Relaxed point defects in TiSi2O6 (C2/c)

Each is one defect in a periodic cell, named by the atoms that it adds and removes. Nearby atoms may have rearranged, and its site needn't be the most stable one. Unless it was free, the lattice is the bulk crystal's, which may come from another functional.

One O vacancy (O47Si16Ti8, charge +2), loosely relaxed in r2SCAN:
71
Lattice="-9.614 0 -0.0043 -1.8128 8.7321 4.9932 1.8128 8.7321 -4.9932" pbc="T T T"
O -4.453 8.531 -4.732
O -6.897 9.366 -4.432
O 0.064 6.614 -3.751
Ti 1.206 7.988 -3.792
Si -1.53 9.446 -3.789
Si -5.366 9.457 -3.787
O -4.798 10.95 -3.703
O -6.674 6.825 -3.476
O 0.034 9.36 -3.201
O -2.422 8.612 -2.746
O -0.51 4.584 -2.251
O -5.396 8.812 -2.3
O -0.503 13.047 -2.234
Si -6.368 7.584 -1.948
O -2.957 3.764 -1.802
O -7.881 8.174 -1.827
O -3.03 12.437 -1.828
Si -7.095 3.617 -1.335
O -2.913 6.48 -1.33
Si -2.394 8.014 -1.256
Ti -4.331 13.968 -1.272
O -0.711 2.209 -1.209
Si -1.401 3.697 -1.243
Ti -4.265 5.305 -1.164
O -7.912 10.999 -1.216
Si -1.501 12.278 -1.223
Si -7.276 12.494 -1.198
O -5.712 15.164 -1.192
Ti -9.14 9.692 -1.118
O -1.027 10.733 -1.096
O -5.732 6.492 -0.987
O -5.6 3.765 -0.699
O -0.86 8.09 -0.65
O -5.734 12.502 -0.606
O -3.38 8.835 -0.284
O -8.151 4.106 -0.224
O -8.129 13.486 -0.215
O -1.445 12.932 0.248
O -1.388 4.267 0.255
O -3.879 4.939 0.717
O -3.916 13.691 0.661
O -8.834 9.422 0.795
O -8.67 6.476 0.949
O -3.841 2.236 1.085
O -3.963 10.952 1.139
Ti -5.23 3.417 1.241
Si -8.121 4.956 1.175
Ti -10.028 7.652 1.198
Si -3.387 9.438 1.196
Si -2.371 13.823 1.221
Si -2.341 5.021 1.318
Ti -5.293 12.182 1.292
Si -8.034 13.963 1.31
O -1.827 6.554 1.465
O -6.875 11.192 1.548
O -6.589 4.894 1.786
O -1.846 9.282 1.809
O -6.515 13.811 1.888
Si -7.958 10.101 2.005
O -4.336 8.592 2.19
O -9.081 4.279 2.279
O -9.049 13.181 2.289
O -7.23 8.899 2.797
O -9.63 8.069 3.139
O -9.122 10.756 3.132
O -4.738 6.416 3.597
Ti -1.4 9.548 3.635
Si -4.282 7.961 3.658
Si -8.095 7.927 3.769
O -2.71 8.18 4.241
O -5.169 8.763 4.741

One O vacancy (O47Si16Ti8, charge +1, atomic moments summing to 0.9 μB), loosely relaxed in r2SCAN:
71
Lattice="-9.614 0 -0.0043 -1.8128 8.7321 4.9932 1.8128 8.7321 -4.9932" pbc="T T T"
O -4.437 8.549 -4.732
O -6.869 9.379 -4.37
Ti 1.234 8.031 -3.853
Si -5.344 9.457 -3.761
Si -1.517 9.46 -3.797
O 0.075 6.594 -3.724
O -4.775 10.95 -3.665
O -6.656 6.825 -3.479
O 0.034 9.393 -3.209
O -2.423 8.635 -2.756
O -0.517 4.539 -2.25
O -5.378 8.794 -2.283
O -0.511 13.055 -2.233
Si -6.384 7.584 -1.947
O -2.973 3.766 -1.803
O -7.881 8.172 -1.777
O -3.027 12.444 -1.824
O -2.913 6.488 -1.353
Si -7.088 3.614 -1.332
Si -2.396 8.023 -1.27
Ti -4.344 13.968 -1.26
O -0.796 2.173 -1.188
Si -1.415 3.668 -1.24
Ti -4.266 5.313 -1.173
O -7.904 10.995 -1.23
Si -1.497 12.272 -1.217
Si -7.275 12.489 -1.197
O -5.73 15.159 -1.162
Ti -9.126 9.672 -1.14
O -1.019 10.732 -1.11
O -5.731 6.486 -0.993
O -5.597 3.778 -0.687
O -0.864 8.093 -0.661
O -5.734 12.496 -0.609
O -3.392 8.83 -0.299
O -8.143 4.107 -0.215
O -8.131 13.47 -0.205
O -1.399 4.268 0.252
O -1.448 12.918 0.253
O -3.881 4.954 0.716
O -3.905 13.685 0.662
O -8.82 9.424 0.785
O -8.691 6.489 0.957
O -3.841 2.251 1.074
O -3.949 10.946 1.123
Ti -5.225 3.431 1.248
Si -8.131 4.976 1.176
Ti -0.445 7.693 1.214
Si -3.353 9.43 1.189
Si -2.35 13.834 1.236
Si -2.343 5.026 1.316
Ti -5.269 12.171 1.291
Si -8.032 13.967 1.315
O -1.834 6.556 1.459
O -6.846 11.171 1.541
O -1.816 9.276 1.742
O -6.599 4.903 1.791
O -6.512 13.801 1.884
Si -7.95 10.098 2.001
O -4.341 8.606 2.173
O -9.084 4.289 2.285
O -9.045 13.193 2.301
O -7.235 8.878 2.787
O -9.071 10.77 3.124
O -9.636 8.049 3.157
O -4.785 6.431 3.566
Si -4.306 7.968 3.642
Ti -1.433 9.514 3.687
Si -8.105 7.926 3.775
O -2.75 8.123 4.209
O -5.183 8.78 4.729

One Ti vacancy (O48Si16Ti7, charge -4), loosely relaxed in r2SCAN:
71
Lattice="-9.614 0 -0.0043 -1.8128 8.7321 4.9932 1.8128 8.7321 -4.9932" pbc="T T T"
O -4.417 8.591 -4.766
O -6.928 9.289 -4.267
Ti -8.252 7.846 -3.75
Si -1.511 9.372 -3.755
Si -5.381 9.373 -3.74
O -0.014 6.579 -3.601
O -4.827 10.894 -3.593
O 0.037 9.289 -3.231
O -2.472 8.589 -2.729
O -0.53 4.358 -2.291
O -5.32 8.704 -2.271
O -0.555 13.233 -2.324
O -3.002 3.742 -1.824
O -7.806 8.102 -1.823
O -2.995 12.442 -1.828
O -7.762 10.869 -1.577
O -3 6.466 -1.405
Si -7.239 12.354 -1.338
Si -1.44 12.378 -1.287
Ti -4.354 13.994 -1.265
Si -7.264 3.644 -1.218
Si -1.466 3.617 -1.169
Ti -4.349 5.261 -1.24
Si -6.293 7.965 -1.21
Si -2.331 7.953 -1.21
O -0.921 10.868 -1.164
O -5.763 6.441 -1.065
Ti 0.407 9.564 -1.138
O -5.703 15.2 -1.1
O -0.943 2.131 -0.934
O -0.777 8.124 -0.875
O -5.708 3.709 -0.678
O -5.702 12.475 -0.682
O -3.303 8.851 -0.27
O -8.15 4.496 -0.181
O -8.174 13.091 -0.214
O -1.477 4.473 0.196
O -6.208 8.707 0.216
O -1.426 13.03 0.195
O -3.98 4.856 0.624
O -8.668 9.605 0.605
O -3.904 13.687 0.667
O -3.92 10.949 1.036
O -3.88 2.161 1.089
O -8.689 15.313 1.097
Ti -5.259 3.366 1.244
Si -2.457 5.294 1.231
O -8.193 6.836 1.195
Si -3.299 9.436 1.227
Ti -5.26 12.13 1.243
Si -8.146 13.801 1.23
Si -8.057 5.296 1.254
O -2.315 6.834 1.278
Si -7.218 9.433 1.262
Si -2.371 13.8 1.259
O -6.597 10.947 1.452
O -6.613 13.687 1.82
O -6.536 4.856 1.864
O -1.847 9.604 1.882
O -9.04 4.484 2.293
O -4.306 8.707 2.274
O -9.091 13.031 2.294
O -7.215 8.851 2.76
O -9.738 8.121 3.364
O -4.753 6.443 3.554
Ti -10.922 9.561 3.626
Si -8.185 7.955 3.703
Si -4.224 7.966 3.701
O -9.596 10.866 3.651
O -2.71 8.101 4.313
O -5.198 8.704 4.761

One Ti vacancy (O48Si16Ti7, charge -3, atomic moments summing to 0.8 μB), loosely relaxed in r2SCAN:
71
Lattice="-9.614 0 -0.0043 -1.8128 8.7321 4.9932 1.8128 8.7321 -4.9932" pbc="T T T"
O -4.403 8.654 -4.737
O -6.927 9.316 -4.262
Ti -8.252 7.857 -3.751
Si -1.5 9.424 -3.78
Si -5.391 9.423 -3.718
O -0.019 6.596 -3.611
O -4.833 10.948 -3.576
O 0.036 9.317 -3.236
O -2.488 8.655 -2.761
O -0.528 4.367 -2.301
O -0.538 13.153 -2.312
O -5.325 8.761 -2.245
O -2.998 3.754 -1.828
O -7.812 8.103 -1.823
O -3.012 12.47 -1.836
O -7.764 10.836 -1.52
O -2.987 6.494 -1.425
Ti -4.337 5.296 -1.251
Si -2.335 7.992 -1.275
Si -7.249 12.323 -1.298
Si -1.466 12.346 -1.268
Ti -4.366 14.028 -1.254
Si -7.238 3.614 -1.237
Si -1.455 3.59 -1.207
Si -6.298 7.988 -1.212
O -5.752 6.465 -1.074
Ti 0.389 9.551 -1.128
O -0.969 10.831 -1.138
O -5.718 15.225 -1.081
O -0.939 2.103 -0.987
O -0.786 8.102 -0.906
O -5.692 3.737 -0.67
O -5.705 12.485 -0.677
O -8.166 4.419 -0.193
O -3.285 8.811 -0.248
O -8.176 13.099 -0.204
O -1.44 4.397 0.194
O -6.256 8.665 0.248
O -1.435 13.033 0.193
O -3.946 4.928 0.646
O -8.696 9.581 0.623
O -3.911 13.703 0.663
O -3.912 10.966 1.034
O -3.87 2.217 1.071
O -8.409 6.728 1.145
O -8.685 15.329 1.106
Ti -5.258 3.396 1.244
Si -8.112 5.168 1.247
Si -2.403 5.169 1.242
Si -3.281 9.468 1.218
Ti -5.259 12.151 1.244
Si -8.145 13.817 1.235
O -2.103 6.731 1.339
Si -7.236 9.466 1.27
Si -2.372 13.817 1.253
O -6.603 10.964 1.453
O -6.569 4.929 1.842
O -6.606 13.703 1.825
O -1.82 9.583 1.865
O -4.26 8.668 2.24
O -9.076 4.4 2.296
O -9.082 13.033 2.295
O -7.232 8.809 2.736
O -9.73 8.1 3.393
O -4.766 6.467 3.562
Ti -10.906 9.55 3.616
O -9.548 10.831 3.627
Si -4.219 7.99 3.7
Si -8.182 7.991 3.764
O -2.704 8.104 4.312
O -5.192 8.763 4.733

One Si vacancy (O48Si15Ti8, charge -4), loosely relaxed in r2SCAN:
71
Lattice="-9.614 0 -0.0043 -1.8128 8.7321 4.9932 1.8128 8.7321 -4.9932" pbc="T T T"
O -4.289 8.822 -4.784
O -7.167 9.327 -4.337
Ti -8.153 7.871 -3.765
Si -1.575 9.452 -3.778
O -0.038 6.634 -3.607
O -0.018 9.34 -3.156
O -2.416 8.586 -2.733
O -0.545 4.413 -2.289
O -0.574 13.126 -2.299
O -5.145 8.794 -2.151
O -3.018 3.723 -1.844
O -7.799 8.143 -1.834
O -3.069 12.473 -1.767
O -2.971 6.462 -1.37
O -7.8 10.845 -1.412
Si -7.209 3.628 -1.253
Si -1.482 3.588 -1.254
Si -2.459 7.99 -1.266
Si -6.179 8.057 -1.308
Ti 0.438 9.614 -1.291
Si -7.211 12.334 -1.287
Ti -4.39 14.064 -1.255
Ti -4.407 5.301 -1.216
Si -1.531 12.343 -1.248
O -0.962 2.082 -1.118
O -5.791 6.428 -1.138
O -0.953 10.84 -1.081
O -5.756 15.221 -1.086
O -5.668 3.744 -0.72
O -0.901 8.112 -0.661
O -5.689 12.48 -0.679
O -8.145 4.504 -0.257
O -3.318 8.797 -0.176
O -8.156 13.129 -0.237
O -1.458 4.301 0.2
O -1.453 13.047 0.208
O -6.29 8.528 0.255
O -3.931 5.045 0.661
O -8.74 9.343 0.657
O -3.935 13.709 0.686
O -3.872 2.234 1.134
O -8.711 6.622 1.097
O -3.831 10.987 1.116
O -8.656 15.32 1.065
Si -8.107 5.128 1.229
Si -2.414 5.096 1.24
Si -7.193 9.398 1.232
Ti -5.249 12.153 1.245
Si -8.114 13.821 1.222
Ti -5.411 3.36 1.28
Ti -10.073 7.833 1.293
Si -3.27 9.47 1.271
O -6.614 10.923 1.337
Si -2.387 13.869 1.254
O -6.844 2.58 1.41
O -1.832 6.596 1.427
O -6.579 5.13 1.816
O -1.751 9.334 1.837
O -6.582 13.666 1.801
O -9.061 4.329 2.269
O -4.253 8.67 2.268
O -9.062 13.03 2.261
O -7.138 8.731 2.668
O -9.608 8.136 3.181
O -4.776 6.473 3.587
O -9.606 10.885 3.571
Si -4.193 7.973 3.722
Si -8.051 8.093 3.871
Ti -10.895 9.613 3.901
O -2.661 7.997 4.242
O -5.107 8.8 4.744

One Si vacancy (O48Si15Ti8, charge -3, atomic moments summing to 0.8 μB), loosely relaxed in r2SCAN:
71
Lattice="-9.614 0 -0.0043 -1.8128 8.7321 4.9932 1.8128 8.7321 -4.9932" pbc="T T T"
O -4.336 8.815 -4.749
O -7.161 9.312 -4.357
Ti -8.171 7.861 -3.802
Si -1.553 9.458 -3.769
O -0.036 6.633 -3.614
O -0.003 9.341 -3.154
O -2.407 8.578 -2.736
O -0.541 4.416 -2.284
O -0.571 13.134 -2.293
O -5.138 8.778 -2.207
O -7.785 8.137 -1.858
O -3.017 3.733 -1.839
O -3.065 12.486 -1.757
O -2.958 6.455 -1.376
O -7.789 10.843 -1.405
Si -1.479 3.596 -1.25
Si -6.221 8.014 -1.311
Si -2.423 7.975 -1.268
Ti 0.44 9.635 -1.283
Si -7.215 12.343 -1.28
Si -7.209 3.63 -1.249
Ti -4.379 5.281 -1.222
Si -1.525 12.352 -1.241
Ti -4.384 14.053 -1.246
O -0.975 2.083 -1.122
O -5.779 6.436 -1.143
O -0.945 10.843 -1.084
O -5.774 15.217 -1.043
O -5.664 3.754 -0.713
O -0.883 8.111 -0.657
O -5.692 12.478 -0.672
O -8.141 4.502 -0.247
O -3.34 8.792 -0.218
O -8.163 13.128 -0.229
O -1.45 4.299 0.205
O -6.251 8.604 0.206
O -1.444 13.045 0.217
O -3.923 5.043 0.653
O -8.721 9.33 0.656
O -3.93 13.705 0.686
O -3.872 2.234 1.148
O -8.699 6.628 1.11
O -3.838 10.981 1.098
O -8.639 15.333 1.071
Si -8.111 5.124 1.237
Si -2.405 5.093 1.242
Si -7.183 9.408 1.243
Si -3.281 9.462 1.246
Ti -5.247 12.154 1.245
Si -8.116 13.821 1.228
Ti -5.4 3.37 1.288
Ti -10.074 7.828 1.291
Si -2.382 13.863 1.258
O -6.814 2.559 1.426
O -1.828 6.598 1.417
O -6.613 10.928 1.365
O -6.585 5.128 1.836
O -1.763 9.323 1.816
O -6.58 13.669 1.805
O -4.272 8.67 2.248
O -9.069 4.33 2.274
O -9.065 13.04 2.27
O -7.156 8.739 2.698
O -9.624 8.124 3.196
O -4.8 6.484 3.584
O -9.601 10.88 3.58
Si -4.218 7.986 3.71
Si -8.086 8.053 3.862
Ti -10.918 9.63 3.886
O -2.685 8.008 4.233
O -5.132 8.809 4.745

One interstitial O atom (O49Si16Ti8, charge -2), loosely relaxed in r2SCAN:
73
Lattice="-9.614 0 -0.0043 -1.8128 8.7321 4.9932 1.8128 8.7321 -4.9932" pbc="T T T"
O -4.442 8.682 -4.737
O -6.908 9.361 -4.296
Si -5.378 9.5 -3.705
Ti -8.278 7.838 -3.629
O -4.886 11.031 -3.59
O -0.054 6.646 -3.51
Si -1.481 9.623 -3.502
O 0.137 9.343 -3.119
O -2.461 8.521 -2.745
O -0.511 4.375 -2.348
O -0.474 12.976 -2.319
O -5.327 8.839 -2.237
O -1.402 10.548 -1.937
O -2.998 3.742 -1.841
O -7.792 8.065 -1.766
O -2.995 12.513 -1.849
O -7.671 10.818 -1.408
Si -1.457 3.628 -1.273
Si -7.213 3.652 -1.288
O -2.9 6.436 -1.334
Si -7.184 12.341 -1.27
Ti -4.327 5.288 -1.235
Si -6.268 8.018 -1.209
Si -2.414 7.982 -1.234
Si -1.382 12.14 -1.209
Ti -4.283 14.046 -1.245
O -0.914 2.113 -1.11
O -5.669 6.511 -1.095
Ti 0.313 9.887 -1.109
O -5.749 15.191 -1.075
O -5.687 3.804 -0.703
O -5.643 12.471 -0.672
O -0.899 8.171 -0.602
O -8.074 13.237 -0.262
O -8.148 4.464 -0.246
O -3.382 8.73 -0.161
O -0.322 11.297 -0.153
O -3.279 0.16 -0.037
O -1.546 13.262 0.029
O -1.413 4.316 0.178
O -6.199 8.648 0.274
O -3.894 4.981 0.688
O -3.966 13.739 0.702
O -8.695 9.252 0.754
O -3.991 2.277 0.884
O -8.665 6.606 1.123
O -3.833 10.985 1.078
O -8.656 15.375 1.125
Si -8.102 5.101 1.235
Ti -5.254 12.161 1.23
Si -8.111 13.863 1.215
Si -2.396 13.871 1.219
Ti -5.256 3.464 1.257
Si -2.352 5.037 1.288
Ti -10.048 7.794 1.275
Si -7.173 9.43 1.301
Si -3.325 9.455 1.281
O -6.63 10.96 1.408
O -1.799 6.555 1.462
O -6.57 5.036 1.82
O -6.579 13.703 1.835
O -1.791 9.304 1.867
O -9.066 13.042 2.237
O -9.028 4.273 2.253
O -4.283 8.768 2.382
O -7.112 8.782 2.779
O -9.615 8.122 3.202
O -9.573 10.862 3.611
O -4.826 6.603 3.66
Si -8.08 7.984 3.802
Ti -10.955 9.643 3.786
Si -4.239 8.114 3.868
O -2.666 8.14 4.37

One interstitial O atom (O49Si16Ti8, charge -1, atomic moments summing to 0.9 μB), loosely relaxed in r2SCAN:
73
Lattice="-9.614 0 -0.0043 -1.8128 8.7321 4.9932 1.8128 8.7321 -4.9932" pbc="T T T"
O -4.428 8.684 -4.759
O -6.907 9.352 -4.307
Ti -8.267 7.832 -3.673
Si -5.372 9.481 -3.719
Si -1.485 9.499 -3.676
O -4.852 11.006 -3.573
O -0.081 6.695 -3.497
O 0.087 9.355 -3.166
O -2.442 8.554 -2.76
O -0.522 4.417 -2.313
O -5.326 8.798 -2.263
O -0.467 13.035 -2.271
O -3.002 3.75 -1.822
O -7.818 8.141 -1.784
O -1.346 10.617 -1.762
O -2.99 12.522 -1.804
O -7.747 10.866 -1.41
Si -7.2 3.632 -1.251
Si -1.459 3.633 -1.254
O -2.931 6.464 -1.336
Si -2.404 7.995 -1.25
Si -7.203 12.378 -1.252
Ti -4.337 5.295 -1.212
Si -6.283 8.011 -1.224
Ti 0.361 9.81 -1.179
Si -1.404 12.259 -1.164
Ti -4.309 14.042 -1.233
O -0.911 2.114 -1.122
O -5.723 6.489 -1.093
O -5.749 15.197 -1.085
O -5.672 3.779 -0.657
O -5.664 12.479 -0.659
O -0.879 8.157 -0.638
O -8.151 4.432 -0.219
O -3.351 8.793 -0.208
O -8.118 13.211 -0.216
O -0.473 11.21 -0.109
O -1.497 13.319 0.097
O -1.414 4.293 0.209
O -6.194 8.667 0.243
O -3.889 4.966 0.708
O -8.685 9.275 0.708
O -3.961 13.75 0.705
O -3.926 2.239 1
O -8.635 6.62 1.107
O -3.826 11.003 1.1
Si -8.099 5.103 1.244
O -8.678 15.361 1.16
Ti -5.241 3.447 1.295
Si -2.344 5.044 1.302
Ti -10.037 7.791 1.26
Si -7.164 9.437 1.278
Si -3.3 9.474 1.251
Ti -5.251 12.165 1.254
Si -8.117 13.85 1.257
Si -2.41 13.91 1.258
O -1.79 6.567 1.438
O -6.629 10.967 1.406
O -6.566 4.994 1.832
O -1.771 9.312 1.85
O -6.582 13.707 1.856
O -9.047 4.318 2.28
O -4.254 8.717 2.308
O -9.061 13.019 2.273
O -7.112 8.776 2.746
O -9.613 8.12 3.182
O -4.799 6.543 3.611
O -9.554 10.841 3.624
Si -8.078 7.991 3.777
Si -4.213 8.047 3.775
Ti -10.95 9.65 3.765
O -2.669 8.121 4.35
O -5.13 8.833 4.824

One interstitial Ti atom (O48Si16Ti9, charge +4), loosely relaxed in r2SCAN:
73
Lattice="-9.614 0 -0.0043 -1.8128 8.7321 4.9932 1.8128 8.7321 -4.9932" pbc="T T T"
O -4.463 8.642 -4.771
O -6.909 9.369 -4.324
Si -1.54 9.457 -3.792
Ti -8.25 7.709 -3.75
Si -5.346 9.458 -3.706
O -4.854 10.994 -3.659
O -0.016 6.563 -3.582
O 0.022 9.369 -3.173
O -2.424 8.646 -2.724
O -0.495 4.289 -2.273
O -5.358 8.804 -2.248
O -0.538 13.12 -2.23
O -3.011 3.781 -1.817
O -7.831 8.079 -1.829
O -3.029 12.44 -1.789
O -7.738 10.811 -1.498
Ti -9.038 9.569 -1.409
Si -7.185 3.609 -1.278
O -2.903 6.472 -1.347
Si -2.371 8 -1.258
Si -7.193 12.348 -1.328
Ti -4.385 14.057 -1.288
Si -1.507 3.613 -1.18
Ti -4.315 5.327 -1.219
Si -6.271 7.99 -1.205
Si -1.513 12.341 -1.231
O -5.793 15.205 -1.162
O -5.749 6.473 -1.065
O -0.966 2.077 -1
O -0.82 10.894 -0.765
O -5.67 3.71 -0.719
O -5.688 12.513 -0.69
O -0.821 8.168 -0.638
O -8.159 4.391 -0.282
O -3.322 8.816 -0.24
O -8.201 13.037 -0.242
O -1.427 4.333 0.25
O -6.381 8.721 0.223
O -1.451 12.838 0.375
O -3.933 4.966 0.691
O -3.928 13.749 0.664
O -8.797 9.72 0.797
O -8.641 6.621 1.03
O -3.882 11.066 1.04
O -3.844 2.261 1.148
O -8.683 15.297 1.082
Ti -5.255 3.425 1.242
Si -8.106 5.074 1.19
Ti -10.06 7.677 1.243
Si -3.352 9.565 1.162
Ti -0.453 11.146 1.247
Ti -5.258 12.246 1.244
Si -8.062 13.811 1.162
Si -2.404 5.076 1.295
Si -7.165 9.569 1.328
Si -2.451 13.81 1.324
O -6.641 11.073 1.445
O -1.868 6.623 1.459
O -1.721 9.727 1.695
O -6.577 4.965 1.794
O -6.585 13.751 1.824
O -9.06 12.836 2.108
O -9.082 4.325 2.231
O -4.132 8.715 2.268
O -7.191 8.822 2.732
O -9.69 8.168 3.127
O -9.694 10.894 3.254
O -4.76 6.466 3.556
Si -8.14 8 3.747
Si -4.24 7.984 3.696
Ti -1.477 9.569 3.901
O -2.681 8.078 4.32
O -5.155 8.797 4.739

One interstitial Ti atom (O48Si16Ti9, charge +3, atomic moments summing to 0.9 μB), loosely relaxed in r2SCAN:
73
Lattice="-9.614 0 -0.0043 -1.8128 8.7321 4.9932 1.8128 8.7321 -4.9932" pbc="T T T"
O -4.449 8.653 -4.771
O -6.907 9.364 -4.33
Si -1.534 9.461 -3.782
Ti -8.25 7.735 -3.749
Si -5.353 9.46 -3.716
O -4.852 10.995 -3.652
O -0.027 6.588 -3.574
O 0.02 9.365 -3.168
O -2.439 8.657 -2.725
O -0.491 4.29 -2.305
O -5.352 8.804 -2.257
O -0.529 13.133 -2.264
O -3.011 3.769 -1.826
O -7.826 8.09 -1.83
O -3.024 12.455 -1.803
O -7.734 10.813 -1.479
O -2.913 6.471 -1.367
Ti -9.057 9.584 -1.371
Si -7.201 3.632 -1.256
Si -2.385 7.999 -1.262
Si -7.203 12.348 -1.3
Si -1.499 12.364 -1.252
Ti -4.381 14.048 -1.273
Si -1.496 3.613 -1.208
Ti -4.318 5.318 -1.235
Si -6.27 7.988 -1.218
O -5.748 6.467 -1.095
O -5.784 15.204 -1.142
O -0.968 2.077 -1.025
O -0.823 10.909 -0.821
O -5.676 3.724 -0.704
O -0.837 8.157 -0.661
O -5.688 12.502 -0.681
O -8.169 4.406 -0.245
O -3.335 8.802 -0.235
O -8.206 13.033 -0.206
O -1.422 4.342 0.22
O -6.336 8.689 0.224
O -1.442 12.934 0.308
O -3.928 4.969 0.676
O -3.936 13.735 0.668
O -8.794 9.575 0.751
O -3.846 2.263 1.143
O -8.648 6.636 1.057
O -3.863 11.028 1.07
O -8.671 15.322 1.074
Ti -5.256 3.431 1.243
Si -8.117 5.095 1.219
Ti -10.063 7.728 1.243
Si -3.327 9.518 1.193
Ti -0.453 11.202 1.246
Ti -5.257 12.2 1.243
Si -8.071 13.828 1.193
Si -2.393 5.094 1.266
Si -7.188 9.52 1.297
Si -2.44 13.826 1.294
O -1.862 6.634 1.431
O -6.653 11.032 1.417
O -1.721 9.574 1.738
O -6.582 4.969 1.809
O -6.575 13.737 1.819
O -9.069 12.931 2.176
O -9.088 4.34 2.263
O -4.176 8.686 2.268
O -7.179 8.807 2.725
O -9.675 8.157 3.15
O -9.692 10.91 3.31
O -4.762 6.463 3.585
Si -4.242 7.985 3.709
Si -8.127 7.999 3.751
Ti -1.455 9.583 3.861
O -2.686 8.089 4.322
O -5.161 8.799 4.748

One interstitial Si atom (O48Si17Ti8, charge +4), loosely relaxed in r2SCAN:
73
Lattice="-9.614 0 -0.0043 -1.8128 8.7321 4.9932 1.8128 8.7321 -4.9932" pbc="T T T"
O -4.445 8.69 -4.821
O -6.89 9.469 -4.409
Ti -8.206 7.753 -3.801
Si -1.542 9.447 -3.796
Si -5.338 9.474 -3.744
O -0.027 6.714 -3.603
O -4.842 10.987 -3.591
O 0.024 9.439 -3.157
O -2.389 8.578 -2.745
O -7.28 4.799 -2.638
O -5.363 8.776 -2.31
O -0.579 4.564 -2.181
O -0.521 12.956 -2.185
O -3.021 3.746 -1.801
O -7.802 8.083 -1.842
O -3.013 12.418 -1.731
Si -7.223 3.761 -1.425
Ti -9.004 9.511 -1.418
O -7.789 10.819 -1.384
O -2.883 6.422 -1.309
Si -2.374 7.95 -1.269
Ti -4.389 14.022 -1.267
O -0.877 2.134 -1.166
Si -1.491 3.665 -1.199
Ti -4.323 5.294 -1.197
Si -6.231 8.001 -1.209
Si -7.239 12.364 -1.22
O -5.805 15.183 -1.154
Si -1.523 12.399 -1.063
O -5.687 6.509 -1.005
O -5.727 3.708 -0.749
O -0.828 8.136 -0.627
O -5.703 12.503 -0.647
O -0.797 10.953 -0.423
O -3.34 8.809 -0.296
O -8.231 4.08 -0.207
O -8.198 13.08 -0.122
O -6.34 8.775 0.191
O -1.448 4.194 0.311
O -1.467 13.1 0.384
O -3.935 4.909 0.729
O -3.965 13.798 0.692
O -8.796 9.543 0.801
O -8.654 6.448 0.949
O -8.549 15.509 0.889
O -3.866 11.061 1.041
O -3.886 2.226 1.137
Si -3.379 9.545 1.113
Si -8.141 4.895 1.198
Ti -10.047 7.501 1.222
Si -0.452 10.584 1.183
Si -8.049 13.985 1.209
Ti -5.267 3.414 1.254
Si -7.137 9.555 1.332
Ti -5.261 12.257 1.273
Si -2.468 13.939 1.344
Si -2.412 4.941 1.356
O -1.857 6.489 1.516
O -6.68 11.077 1.464
O -1.714 9.572 1.642
O -6.612 4.896 1.813
O -6.544 13.803 1.834
O -4.157 8.698 2.221
O -9.128 4.281 2.309
O -7.133 8.764 2.709
O -9.693 11.129 2.707
O -9.654 8.185 3.075
O -4.777 6.466 3.544
Si -8.115 7.982 3.728
Si -4.265 7.984 3.656
Ti -1.504 9.54 3.838
O -2.681 8.12 4.256
O -5.127 8.811 4.725

One interstitial Si atom (O48Si17Ti8, charge +3, atomic moments summing to 0.9 μB), loosely relaxed in r2SCAN:
73
Lattice="-9.614 0 -0.0043 -1.8128 8.7321 4.9932 1.8128 8.7321 -4.9932" pbc="T T T"
O -4.467 8.71 -4.827
O -6.918 9.436 -4.32
Ti -8.211 7.793 -3.798
Si -1.512 9.444 -3.808
Si -5.37 9.464 -3.726
O -0.054 6.741 -3.566
O -4.843 10.977 -3.578
O 0.045 9.416 -3.223
O -2.377 8.601 -2.741
O -7.279 4.809 -2.639
O -5.316 8.762 -2.288
O -0.583 4.561 -2.194
O -0.523 12.948 -2.196
O -7.775 8.067 -1.86
O -3.024 3.754 -1.808
O -3.009 12.419 -1.729
Si -7.223 3.766 -1.433
Ti -9.008 9.509 -1.405
O -7.766 10.819 -1.368
O -2.894 6.434 -1.326
Si -2.375 7.959 -1.274
Ti -4.387 14.025 -1.262
O -0.897 2.137 -1.187
Si -1.488 3.654 -1.211
Ti -4.325 5.293 -1.202
Si -6.233 7.996 -1.217
Si -7.239 12.353 -1.218
Si -1.519 12.416 -1.055
O -5.803 15.184 -1.134
O -5.684 6.502 -1
O -5.729 3.703 -0.752
O -0.837 8.122 -0.621
O -5.701 12.504 -0.644
O -0.806 10.984 -0.395
O -3.34 8.81 -0.291
O -8.225 4.086 -0.21
O -8.194 13.08 -0.124
O -6.332 8.755 0.198
O -1.451 4.202 0.297
O -1.467 13.171 0.357
O -3.937 4.907 0.723
O -3.968 13.8 0.693
O -8.794 9.53 0.817
O -8.655 6.445 0.948
O -8.544 15.51 0.868
O -3.864 11.058 1.04
O -3.886 2.223 1.128
Si -3.372 9.54 1.122
Si -8.139 4.895 1.2
Ti -10.05 7.501 1.223
Si -0.445 10.572 1.188
Si -8.056 14.002 1.198
Ti -5.269 3.397 1.256
Si -2.414 4.937 1.347
Si -7.135 9.54 1.329
Ti -5.262 12.256 1.271
Si -2.467 13.974 1.347
O -1.86 6.483 1.514
O -6.667 11.06 1.467
O -1.707 9.559 1.624
O -6.61 4.896 1.814
O -6.551 13.797 1.833
O -4.159 8.69 2.22
O -9.122 4.281 2.312
O -7.135 8.751 2.708
O -9.678 11.142 2.694
O -9.648 8.158 3.067
O -4.792 6.472 3.537
Si -8.119 7.98 3.735
Si -4.259 7.988 3.668
Ti -1.485 9.545 3.829
O -2.707 8.108 4.282
O -5.168 8.809 4.708
